Relaxed point defects in LaAlO3 (Pm-3m)

Each is one defect in a periodic cell, named by the atoms that it adds and removes. Nearby atoms may have rearranged, and its site needn't be the most stable one. Unless it was free, the lattice is the bulk crystal's, which may come from another functional.

One interstitial Cu atom (Al16CuLa16O48, charge +3), loosely relaxed in r2SCAN:
81
Lattice="7.5744 7.5744 0 7.5744 0 -7.5744 0 7.5744 -7.5744" pbc="T T T"
O 9.336 7.566 -13.338
O 9.597 11.333 -13.295
O 13.121 11.346 -13.263
O 5.699 7.566 -13.214
Al 9.473 9.501 -13.221
Al 13.217 13.205 -13.231
O 5.747 5.648 -11.373
O 9.399 5.703 -11.388
O 9.528 9.426 -11.387
O 13.185 9.442 -11.373
La 11.371 11.353 -11.37
La 15.137 11.359 -11.368
La 11.394 15.135 -11.394
La 7.537 7.563 -11.349
O 7.592 9.355 -9.571
O 5.812 3.77 -9.49
Al 5.716 5.63 -9.515
Al 9.47 5.658 -9.488
O 5.66 7.561 -9.528
O 9.592 7.564 -9.468
O 13.046 7.568 -9.464
Al 5.714 9.496 -9.513
Al 9.466 9.47 -9.488
Al 13.214 9.491 -9.516
O 5.809 11.355 -9.478
O 11.378 13.135 -9.517
Al 9.46 13.201 -9.519
O 9.336 3.76 -9.442
O 7.596 5.775 -9.437
O 2.018 7.562 -9.4
O 11.338 9.618 -9.438
O 9.335 11.369 -9.444
La 7.544 3.795 -7.579
O 5.719 5.632 -7.588
O 1.954 5.743 -7.582
O 9.533 5.68 -7.583
O 13.109 5.66 -7.579
Cu 1.89 7.565 -7.582
La 4.364 7.567 -7.564
La 7.708 7.555 -7.602
La 11.226 7.573 -7.565
La 14.565 7.557 -7.605
O 1.826 9.386 -7.583
O 9.398 9.446 -7.583
O 5.823 9.467 -7.589
O 13.214 9.493 -7.58
La 7.553 11.34 -7.576
La 11.388 11.332 -7.586
La 3.803 11.359 -7.589
O 3.81 9.308 -5.771
O 7.554 13.134 -5.775
Al 5.641 1.921 -5.654
O 2.022 3.793 -5.723
O 5.544 3.782 -5.677
O 7.593 5.508 -5.726
Al 5.718 5.634 -5.652
Al 9.465 5.657 -5.677
O 5.885 7.559 -5.704
O 9.338 7.564 -5.699
O 11.336 9.35 -5.732
Al 5.716 9.491 -5.655
Al 9.461 9.469 -5.678
O 7.554 1.993 -5.648
Al 1.893 5.627 -5.648
O 3.806 5.823 -5.649
O 11.339 5.775 -5.598
O 7.588 9.615 -5.594
O 1.958 1.85 -3.778
O 5.61 1.903 -3.795
La 3.795 3.767 -3.8
La 7.56 3.773 -3.798
O 5.745 5.684 -3.794
O 9.404 5.701 -3.778
La 3.8 7.558 -3.788
La 7.557 7.565 -3.806
O 3.769 5.513 -1.997
Al 1.889 1.926 -1.944
Al 5.641 5.636 -1.938
O 7.55 9.305 -1.944
O 3.803 1.99 -1.818
O 7.547 5.817 -1.822

One interstitial Cu atom (Al16CuLa16O48, charge +2, atomic moments summing to 0.9 μB), loosely relaxed in r2SCAN:
81
Lattice="7.5744 7.5744 0 7.5744 0 -7.5744 0 7.5744 -7.5744" pbc="T T T"
Cu 7.587 7.585 -13.266
Al 9.509 9.507 -13.269
Al 13.24 13.238 -13.267
O 7.587 9.476 -13.167
O 11.387 13.287 -13.167
O 9.472 7.586 -13.131
O 13.267 11.385 -13.137
O 9.562 9.591 -11.351
La 11.372 11.368 -11.38
O 9.406 13.106 -11.393
O 9.367 5.583 -11.347
O 5.805 5.839 -11.35
O 5.616 9.33 -11.348
La 7.574 7.573 -10.826
O 13.289 11.378 -9.618
O 11.378 13.266 -9.585
O 9.541 7.591 -9.51
O 13.206 7.579 -9.452
O 7.593 9.512 -9.475
Al 13.233 9.518 -9.521
O 7.578 13.233 -9.486
Al 9.517 13.234 -9.521
Al 5.66 5.659 -9.441
Al 9.513 5.652 -9.44
O 3.794 9.478 -9.378
Al 5.656 9.51 -9.441
Al 9.519 9.52 -9.441
O 11.378 9.512 -9.379
O 9.458 3.791 -9.345
O 7.592 5.706 -9.301
O 5.695 7.588 -9.284
O 9.485 11.379 -9.344
O 5.806 2.014 -7.614
La 3.794 3.793 -7.587
La 7.582 3.787 -7.586
O 5.57 5.536 -7.573
O 1.983 5.839 -7.614
O 9.606 5.799 -7.567
La 3.793 7.582 -7.587
La 11.368 7.587 -7.596
O 9.409 9.373 -7.562
O 5.767 9.637 -7.569
La 7.587 11.374 -7.594
La 7.602 7.598 -7.455
O 9.48 3.784 -5.825
O 7.586 5.681 -5.791
O 5.705 7.585 -5.822
O 13.276 7.584 -5.832
O 3.786 9.458 -5.795
O 11.388 9.458 -5.789
O 9.48 11.387 -5.82
O 7.587 13.267 -5.795
Al 5.666 1.93 -5.694
Al 1.933 5.665 -5.694
Al 5.676 5.675 -5.7
Al 9.497 5.675 -5.692
Al 5.676 9.495 -5.694
Al 9.496 9.494 -5.687
O 5.691 3.783 -5.566
O 3.785 5.709 -5.598
O 9.469 7.585 -5.565
O 7.586 9.488 -5.595
La 7.57 7.571 -3.932
La 3.805 0.014 -3.801
O 2.027 2.059 -3.814
La 0.015 3.809 -3.801
La 3.805 3.802 -3.802
La 7.585 3.796 -3.792
O 5.763 5.796 -3.825
La 3.806 7.583 -3.793
O 5.566 9.37 -3.82
O 9.478 7.581 -2.103
O 7.58 9.463 -2.086
O 5.687 3.79 -2.043
O 3.793 5.658 -2.009
Al 1.937 1.936 -1.946
Al 5.653 5.65 -1.946
La 7.596 7.597 -0.56
O 1.792 1.756 -0.038
La 3.8 3.8 -0.008
O 5.61 5.577 -0.036

One interstitial He atom (Al16HeLa16O48), relaxed in r2SCAN with the lattice free:
81
Lattice="7.6118 7.6056 -0.0155 -0.0001 7.5901 7.5904 7.6004 -7.5941 0.0039" pbc="T T T"
O 9.354 -5.826 0.005
O 5.817 -5.718 0.011
La 7.387 -3.822 0.015
He 9.514 -3.808 0
O 2.043 -1.912 0.004
O 5.567 -1.935 0.007
O 9.679 -1.79 -0.004
La 3.794 0.001 0.007
La 11.41 -0.013 0.001
O 9.388 1.89 -0.007
La 7.661 3.791 -0.008
La 11.38 3.793 -0.01
O 3.819 2.038 1.747
O 7.603 -1.783 1.754
O 11.411 2.019 1.765
O 7.625 5.828 1.76
O 5.819 -3.818 1.911
Al 5.696 -1.897 1.912
Al 9.515 -1.92 1.889
O 2.054 -0.016 1.921
O 5.568 -0.007 1.886
O 9.649 -0.01 1.916
O 13.173 -0.015 1.901
Al 1.903 1.892 1.891
Al 5.727 1.881 1.902
Al 9.516 1.88 1.903
Al 13.301 1.871 1.912
O 5.864 3.792 1.87
O 9.386 3.79 1.893
Al 5.734 5.698 1.908
Al 9.521 5.7 1.899
O 9.351 -3.812 2.016
O 7.618 1.753 2.028
O 3.827 5.539 2.022
O 11.417 5.561 2.026
O 7.603 9.351 2.02
O 5.856 -1.906 3.794
O 9.382 -1.893 3.799
La 7.633 -0.014 3.796
O 2.052 1.863 3.799
O 5.571 1.896 3.79
O 9.647 1.867 3.793
O 13.175 1.88 3.797
La 0.019 3.786 3.792
La 3.794 3.776 3.782
La 7.636 3.792 3.807
La 11.41 3.782 3.797
O 5.861 5.672 3.798
O 9.376 5.706 3.789
La 3.797 7.582 3.791
La 7.633 7.583 3.79
La 11.409 7.591 3.782
O 7.625 9.614 5.547
O 7.603 2.03 5.568
O 9.68 3.786 5.575
O 3.812 5.816 5.559
O 11.438 5.824 5.55
O 5.858 -0.012 5.69
O 9.38 -0.016 5.675
Al 5.696 1.871 5.68
Al 9.515 1.893 5.702
O 2.045 3.779 5.695
O 5.565 3.776 5.717
O 13.21 3.792 5.68
Al 1.913 5.688 5.685
Al 5.703 5.688 5.686
Al 9.527 5.677 5.696
Al 13.341 5.709 5.664
O 5.863 7.575 5.702
O 9.375 7.585 5.666
Al 5.734 9.465 5.676
Al 9.521 9.474 5.673
O 7.612 5.53 5.842
O 11.417 9.345 5.81
O 3.827 9.35 5.833
O 7.631 13.153 5.808
O 13.211 5.692 7.58
La 0.019 7.582 7.587
La 7.636 7.567 7.581
O 5.863 9.503 7.581
La 4.041 11.39 7.573
